Relaxed structures: amorphous Ge20Sb13Te67

A learned potential made each cell by melting and quenching, and set its density. DFT then relaxed only the atoms.

A cell of the glass (Ge16Sb10Te53), relaxed in r2SCAN-D3:
79
Lattice="13.9479 0 0 0 13.9479 0 0 0 13.9479" pbc="T T T"
Te 12.32 10.899 0.013
Te 6.473 0.675 0.136
Te 10.403 3.056 0.114
Te 3.537 4.98 0.309
Ge 11.087 5.519 0.734
Te 7.252 5.247 0.933
Te 13.683 5.327 1.224
Te 9.961 10.13 1.237
Te 5.551 9.083 1.417
Te 13.696 0.992 1.668
Ge 2.319 1.44 1.773
Te 10.414 13.638 2.144
Te 1.659 9.141 2.202
Te 3.261 12.906 2.196
Te 9.282 6.289 2.496
Te 3.977 7.112 2.468
Ge 10.463 2.242 2.622
Sb 5.807 0.534 2.897
Te 3.391 3.159 3.384
Te 7.312 12.105 3.445
Te 13.798 11.248 3.493
Te 8.076 2.453 3.75
Sb 12.83 3.089 3.825
Te 11.519 7.279 4.592
Te 7.106 8.57 4.646
Ge 9.177 13.81 4.556
Sb 2.32 12.606 5.015
Te 1.536 5.14 5.196
Te 0.082 0.912 5.364
Ge 9.638 8.815 5.616
Te 0.411 9.505 5.575
Ge 6.069 11.068 5.612
Te 3.288 9.935 5.662
Te 10.407 11.25 5.866
Te 7.948 5.3 6.086
Sb 2.271 2.555 6.185
Te 4.753 13.846 6.32
Te 11.38 3.191 6.389
Ge 10.534 5.601 6.372
Te 0.469 6.597 7.337
Sb 7.816 7.944 7.421
Te 4.635 6.69 7.617
Te 8.036 11.248 7.55
Te 4.997 3.948 7.869
Te 7.926 1.155 8.061
Te 1.503 12.183 8.274
Ge 7.612 3.814 8.372
Te 11.817 13.794 8.367
Te 10.854 6.844 8.634
Ge 4.06 12.789 8.629
Sb 12.815 4.666 9.029
Te 1.437 2.628 9.206
Te 5.379 10.612 9.252
Ge 0.275 0.303 9.419
Sb 2.353 6.348 9.482
Ge 9.902 0.987 9.788
Te 2.1 9.182 9.857
Ge 8.486 5.089 10.448
Te 13.307 9.237 10.354
Te 4.508 0.465 10.608
Te 10.6 3.352 10.63
Ge 7.243 12.235 10.848
Te 8.935 9.96 10.926
Te 5.831 7.367 11.336
Sb 11.651 11.908 11.33
Sb 4.598 4.852 11.527
Te 0.038 5.617 11.481
Te 6.897 3.299 11.791
Te 0.117 13.635 11.95
Te 9.589 13.823 12.161
Te 3.325 12.465 12.299
Te 10.749 6.882 12.394
Ge 13.521 8.361 12.967
Te 2.585 2.37 13.217
Ge 9.057 8.694 13.215
Te 6.06 11.941 13.348
Sb 13.597 2.978 13.425
Te 2.072 9.505 13.431
Ge 6.916 7.552 13.72

A cell of the glass (Ge16Sb10Te53), relaxed in r2SCAN-D3:
79
Lattice="13.9479 0 0 0 13.9479 0 0 0 13.9479" pbc="T T T"
Te 12.44 9.798 0.076
Te 2.432 11.566 0.423
Te 2.356 7.66 0.491
Te 7.91 11.346 0.507
Te 11.481 13.689 0.538
Te 10.335 2.604 0.932
Ge 0.822 9.662 1.266
Te 9.343 5.373 1.487
Te 12.79 5.941 1.629
Te 2.703 3.789 1.847
Ge 1.429 6.054 2.284
Te 10.799 9.987 2.319
Ge 7.716 7.654 2.423
Ge 12.371 3.456 2.528
Te 4.978 0.251 2.652
Te 8.513 1.367 2.726
Te 0.192 1.447 2.8
Te 7.005 10.41 2.967
Te 2.992 12.294 3.111
Ge 4.342 9.681 3.242
Sb 12.343 13.206 3.221
Te 5.327 6.484 3.263
Te 0.488 9.729 3.863
Ge 8.793 4.489 3.988
Sb 11.971 8.12 4.286
Sb 4.931 3.387 4.66
Sb 10.351 0.761 4.788
Te 11.366 3.864 4.872
Sb 2.168 7.072 4.853
Te 8.731 7.151 4.962
Te 8.266 12.781 5.116
Te 4.375 0.654 5.419
Ge 6.124 7.077 5.837
Te 5.275 10.062 5.795
Te 2.683 4.514 5.981
Te 10.996 10.148 6.07
Sb 0.359 1.826 6.507
Te 13.827 6.685 6.507
Ge 3.133 8.918 6.81
Te 12.743 13.41 6.904
Te 8.55 2.845 7.107
Te 6.079 4.22 7.065
Te 1.363 10.828 7.337
Te 8.671 12.602 7.86
Te 2.632 1.134 8.035
Ge 10.875 0.991 8.171
Te 10.861 6.527 8.163
Sb 6.921 0.82 8.279
Ge 10.152 9.011 8.275
Te 12.789 3.036 8.643
Te 3.361 7.619 9.029
Te 7.558 8.989 8.972
Sb 0.513 8.167 9.183
Te 4.546 12.385 9.529
Te 11.89 10.27 9.818
Ge 2.002 11.682 9.785
Te 7.814 5.042 10.079
Sb 1.01 1.905 10.305
Ge 11.315 6.24 10.719
Te 13.914 13.238 10.731
Te 10.966 0.352 10.893
Te 7.588 0.985 10.991
Ge 7.782 7.431 11.145
Te 10.064 3.969 11.232
Te 13.856 6.144 11.151
Sb 5.412 2.797 11.306
Te 9.991 11.703 11.255
Te 1.494 9.866 11.555
Te 5.618 11.129 11.646
Te 3.196 5.198 11.731
Te 10.042 7.908 12.275
Te 3.265 1.116 12.459
Te 13.488 2.934 12.972
Te 6.111 7.816 13.073
Ge 2.135 3.375 13.265
Te 5.864 13.061 13.731
Te 6.497 3.411 13.777
Ge 0.142 0.402 13.916
Ge 4.844 5.583 13.945

A cell of the glass (Ge16Sb10Te53), relaxed in r2SCAN-D3:
79
Lattice="13.9479 0 0 0 13.9479 0 0 0 13.9479" pbc="T T T"
Te 0.955 4.587 0.246
Te 6.753 7.082 0.346
Te 6.065 13.375 0.306
Ge 4.639 11.047 0.358
Te 12.582 12.774 0.852
Te 10.873 6.262 1.116
Te 4.664 3.114 1.17
Te 9.093 1.35 1.303
Sb 8.36 5.052 1.409
Sb 8.753 11.733 1.49
Te 13.701 8.699 1.595
Sb 1.86 2.328 1.742
Ge 11.44 0.651 2.301
Te 6.447 10.104 2.341
Te 12.602 2.93 2.44
Ge 2.129 11.068 2.529
Ge 12.462 10.778 2.603
Te 10.149 10.167 3.486
Te 3.571 13.181 3.492
Sb 4.618 5.443 3.709
Te 7.813 6.691 3.745
Te 3.411 8.912 3.709
Te 1.711 5.073 3.982
Ge 5.671 11.854 4.207
Sb 0.719 8.381 4.31
Te 7.512 13.65 4.344
Te 0.172 11.192 4.633
Te 8.742 2.917 4.703
Te 11.902 5.988 4.708
Te 11.372 13.81 4.788
Te 4.909 2.881 5.033
Sb 12.178 2.585 5.35
Ge 9.41 5.403 5.329
Te 0.777 1.291 5.813
Ge 2.408 3.267 5.763
Te 4.899 6.89 6.26
Te 5.392 10.953 6.718
Te 3.402 13.482 6.696
Te 7.49 8.935 7.068
Sb 7.368 13.522 7.149
Te 8.246 2.319 7.346
Ge 2.277 6.889 7.31
Te 9.949 12.434 7.326
Te 12.959 5.986 7.381
Te 9.055 5.873 7.863
Sb 5.58 4.737 8.034
Te 2.584 4.326 8.239
Te 1.166 10.133 8.262
Te 12.1 9.853 8.422
Te 11.392 2.128 8.555
Te 9.147 10.245 8.881
Ge 11.292 4.786 9.067
Te 3.551 8.402 9.384
Te 2.854 0.07 9.459
Ge 1.22 12.067 10.029
Sb 13.638 1.8 10.268
Te 5.688 6.577 10.274
Te 12.792 13.079 10.285
Te 5.552 11.762 10.364
Ge 12.018 8.63 10.74
Te 13.932 6.85 10.875
Te 9.678 7.526 10.938
Te 5.644 2.135 10.985
Te 9.091 13.855 11.074
Ge 2.078 8.317 11.637
Ge 6.582 13.732 11.735
Te 2.222 4.204 11.769
Te 8.578 4.068 12.07
Sb 11.107 5.325 12.313
Te 6.102 9.877 12.297
Te 1.792 10.827 12.315
Ge 9.769 1.803 12.721
Ge 3.767 2.33 12.777
Te 12.149 10.234 12.781
Te 12.325 2.364 12.883
Ge 4.968 5.576 12.951
Te 9.231 10.143 13.062
Te 2.084 0.473 13.438
Te 3.368 7.598 13.77

A cell of the glass (Ge16Sb10Te53), relaxed in r2SCAN-D3:
79
Lattice="13.9479 0 0 0 13.9479 0 0 0 13.9479" pbc="T T T"
Te 3.414 0.074 0.024
Te 1.972 9.998 0.18
Sb 13.078 12.581 0.51
Sb 13.916 7.16 0.804
Te 10.914 10.858 1.111
Sb 11.778 5.144 1.242
Te 6.538 10.968 1.337
Te 6.483 5.477 2.129
Sb 4.981 7.907 2.083
Ge 10.946 0.989 2.263
Te 9.492 3.18 2.642
Te 2.418 3.153 2.73
Sb 3.436 0.505 2.849
Te 9.662 7.252 2.815
Te 2.633 6.597 3.031
Te 13.216 9.229 2.991
Te 13.452 0.318 3.068
Te 6.17 1.54 3.1
Ge 4.861 3.807 3.403
Ge 8.464 9.595 3.417
Te 3.283 10.905 3.629
Te 9.355 13.332 3.572
Te 12.904 4.872 3.861
Ge 1.65 8.838 4.007
Ge 11.487 7.511 4.81
Te 6.349 8.269 4.758
Ge 12.505 12.21 4.906
Sb 10.753 3.505 5.282
Ge 5.261 10.612 5.375
Te 10.169 10.137 5.55
Te 6.694 12.938 5.77
Te 10.697 0.107 5.868
Te 4.788 4.735 5.856
Te 9.581 5.988 6.528
Te 1.611 8.008 6.477
Te 3.627 0.491 6.593
Te 1.383 2.1 6.944
Te 7.71 1.735 7.02
Ge 5.229 2.511 7.089
Te 0.277 12.21 7.092
Te 13.794 5.223 7.259
Te 8.353 9.278 7.513
Ge 0.29 9.744 7.926
Te 4.603 10.693 8.02
Ge 7.168 11.587 7.974
Te 12.342 2.972 8.134
Ge 11.601 6.393 8.188
Te 11.844 8.966 8.732
Te 5.538 7.946 8.932
Ge 1.933 2.909 9.428
Te 4.583 3.153 9.574
Te 10.479 0.344 9.72
Te 1.962 9.321 9.936
Sb 8.623 2.549 10.045
Te 6.776 5.463 10.021
Ge 8.355 12.762 9.952
Te 11.107 4.794 10.256
Te 1.103 5.314 10.328
Te 6.515 0.533 10.718
Te 9.121 6.972 10.725
Te 1.68 12.72 10.705
Te 0.881 1.414 11.244
Te 13.033 11.819 11.246
Te 4.968 11.357 11.374
Te 9.22 10.818 11.467
Sb 6.22 8.796 11.605
Ge 0.393 9.631 12.025
Te 12.329 8.031 12.622
Te 8.85 2.99 12.964
Te 1.609 4.957 13.049
Te 4.351 7.121 12.95
Ge 6.468 5.314 13.101
Te 4.677 3.255 13.305
Te 9.228 7.117 13.503
Te 11.208 0.613 13.587
Sb 6.634 1.293 13.634
Te 13.391 3.275 13.701
Sb 8.791 12.322 13.827
Ge 4.231 11.518 13.902

A cell of the glass (Ge15Sb10Te52), relaxed in r2SCAN-D3:
77
Lattice="13.8384 0 0 0 13.8384 0 0 0 13.8384" pbc="T T T"
Ge 12.45 8.096 0.047
Ge 9.772 3.32 0.336
Ge 7.827 12.67 0.433
Ge 2.968 1.145 0.629
Te 13.286 2.18 0.842
Te 3.719 9.141 0.787
Te 0.448 6.439 0.859
Te 7.742 1.856 1.205
Ge 5.968 3.923 1.336
Te 6.405 6.589 1.341
Te 7.203 10.152 1.433
Te 4.573 13.089 1.385
Ge 9.79 10.382 1.805
Te 10.761 7.989 2.053
Te 1.886 2.924 2.242
Te 11.124 4.466 2.18
Ge 1.794 8.21 2.352
Te 11.811 0.252 2.548
Te 0.982 10.396 3.419
Te 4.733 3.228 3.598
Sb 5.151 0.381 3.927
Sb 9.994 2.121 3.931
Te 3.134 6.527 3.894
Te 10.449 11.604 4.015
Te 13.778 2.64 4.646
Te 13.06 6.762 4.648
Sb 6.315 7.322 4.628
Te 5.242 9.998 4.601
Ge 12.644 9.806 4.982
Te 2.67 13.357 5.01
Te 8.222 0.137 5.242
Te 9.008 8.064 5.207
Te 8.214 4.388 5.458
Ge 1.455 6.792 5.876
Sb 2.257 2.148 6.176
Te 13.021 12.518 6.178
Te 11.673 2.538 6.457
Sb 11.129 5.459 6.603
Ge 7.66 2.184 6.752
Ge 4.277 9.332 6.921
Te 1.686 9 7.317
Te 5.52 7.065 7.43
Sb 10.57 11.692 7.468
Te 5.363 2.991 7.661
Te 1.791 4.967 7.782
Te 11.393 9.042 7.911
Sb 1.429 12.336 7.911
Sb 8.436 8.261 7.996
Te 7.487 11.314 7.954
Te 1.234 1.282 8.6
Te 9.045 5.311 8.721
Te 13.222 5.911 8.732
Te 9.102 1.288 8.752
Te 4.78 11.05 8.803
Te 4.95 1.166 9.62
Te 10.786 12.241 10.316
Te 0.129 11.622 10.41
Ge 8.481 10.823 10.545
Te 12.242 3.607 10.868
Ge 10.439 5.519 10.932
Sb 7.456 1.546 11.004
Te 5.261 5.807 10.974
Te 1.802 7.924 11.076
Te 6.807 8.106 11.196
Te 11.286 7.937 11.492
Te 2.752 11.925 11.559
Te 6.809 12.655 11.737
Te 2.1 3.842 11.951
Te 10.769 1.686 12.363
Te 8.444 4.842 12.499
Ge 1.945 9.796 12.842
Sb 3.19 6.319 12.898
Te 4.503 2.766 12.951
Te 0.926 0.271 13.117
Ge 8.359 7.512 13.394
Te 10.356 11.866 13.545
Te 13.402 10.535 13.721

A cell of the glass (Ge16Sb10Te52), relaxed in r2SCAN-D3:
78
Lattice="13.8838 0 0 0 13.8838 0 0 0 13.8838" pbc="T T T"
Te 9.443 11.496 0.009
Ge 1.458 5.397 0.139
Sb 5.855 6.163 0.183
Ge 8.457 9.061 0.306
Sb 12.237 7.79 0.692
Te 9.722 4.306 0.842
Te 1.264 7.913 1.178
Te 11.547 2.264 1.339
Te 5.7 2.658 1.533
Te 13.794 13.511 1.914
Te 1.321 3.488 2.363
Te 4.541 6.496 2.628
Te 10.135 12.287 2.637
Te 2.569 13.734 2.56
Te 8.859 8.118 2.686
Te 6.339 12.306 2.672
Ge 3.883 3.972 2.928
Sb 7.81 3.993 2.916
Te 2.196 10.996 2.9
Sb 4.783 10.055 3.507
Te 9.137 1.668 3.699
Ge 10.368 9.959 3.805
Te 12.729 9.157 4.019
Te 12.55 13.541 4.472
Te 2.17 7.53 4.883
Ge 1.36 2.894 4.992
Te 11.556 3.991 5.003
Ge 7.281 12.273 5.135
Te 3.907 3.26 5.453
Te 6.498 7.837 5.513
Te 7.302 0.955 5.718
Te 0.88 0.426 5.948
Te 4.771 11.625 5.99
Te 9.354 10.916 6.087
Te 13.83 4.504 6.63
Sb 0.193 7.946 6.832
Te 7.728 4.146 7.148
Sb 4.153 7.142 7.099
Ge 10.283 3.34 7.193
Te 1.116 10.707 7.17
Te 10.372 0.761 7.516
Ge 3.586 9.801 7.652
Sb 7.307 9.124 7.886
Te 9.771 7.782 8.039
Ge 0.544 2.094 8.288
Te 3.996 3.425 9.044
Te 1.779 6.871 8.985
Te 6.408 0.017 9.074
Ge 6.517 2.654 9.058
Te 11.368 4.675 9.133
Ge 12.309 1.055 9.244
Te 2.252 0.084 9.352
Ge 8.39 5.842 9.35
Te 6.029 7.267 9.658
Ge 1.114 11.454 10.021
Te 12.394 12.455 10.065
Te 4.192 10.34 10.159
Te 1.033 3.803 10.551
Sb 8.793 13.6 10.596
Ge 10.635 9.295 10.693
Te 0.148 8.718 10.93
Te 8.331 10.821 10.967
Te 11.197 2.521 11.188
Te 7.264 3.6 11.417
Ge 3.917 12.827 11.506
Ge 4.582 3.5 11.563
Sb 1.03 1.27 11.687
Te 3.684 5.966 12.204
Te 9.52 7.406 12.41
Sb 2.469 9.058 12.554
Te 12.981 5.667 12.85
Te 12.416 10.123 12.899
Te 7.3 0.624 12.998
Te 3.503 1.57 13.029
Te 1.863 11.822 12.977
Te 11.423 0.358 13.172
Te 5.77 12.275 13.395
Te 5.817 9.013 13.881
